Relaxed point defects in KAuCd2 (Cmcm)

Each is one defect in a periodic cell, named by the atoms that it adds and removes. Nearby atoms may have rearranged, and its site needn't be the most stable one. Unless it was free, the lattice is the bulk crystal's, which may come from another functional.

One Cd vacancy (Au12Cd23K12), relaxed in r2SCAN:
47
Lattice="0 -11.1823 0 7.1036 -5.5911 7.8747 -14.2072 22.3645 0" pbc="T T T"
Cd -2.378 -3.987 0.461
Cd -4.747 1.608 0.477
Cd -7.104 7.222 0.451
Cd -9.46 12.79 0.477
Cd -11.829 18.377 0.461
K 0 -6.349 1.871
K -2.272 -0.689 1.932
K -11.935 10.493 1.932
Au 0 -3.181 2.041
Au -7.104 2.47 1.983
Au -2.452 2.542 2.003
K -4.754 4.874 1.974
Au -9.486 8.07 1.955
Au -4.721 8.07 1.955
K -7.104 10.446 1.965
Au -11.756 13.725 2.003
K -9.453 16.057 1.974
Cd 0 1.794 3.339
Cd -2.402 -4.014 3.502
Cd 2.402 -4.014 3.502
Cd -4.758 1.56 3.477
Cd -7.104 7.194 3.45
Cd -9.449 12.742 3.477
Cd 2.372 -7.122 4.419
Cd 0 -1.739 4.436
Cd -7.104 3.993 4.4
Cd -2.372 4.06 4.419
Cd -9.536 9.581 4.375
Cd -4.672 9.581 4.375
K 2.315 -10.455 5.843
K -2.315 0.727 5.843
Au -7.104 8.811 5.798
K -7.104 11.865 5.822
Au 4.703 -8.083 5.874
K 0 -4.871 5.922
Au -2.384 -2.5 5.929
Au 2.384 -2.5 5.929
Au -4.703 3.099 5.874
Au 0 3.147 5.906
K 4.892 -4.845 6.092
K -4.892 6.338 6.092
Cd 4.755 -12.783 7.399
Cd 2.376 -7.196 7.414
Cd 0 -1.627 7.425
Cd -2.376 3.986 7.414
Cd -4.755 9.581 7.399
Cd -7.104 14.751 7.369
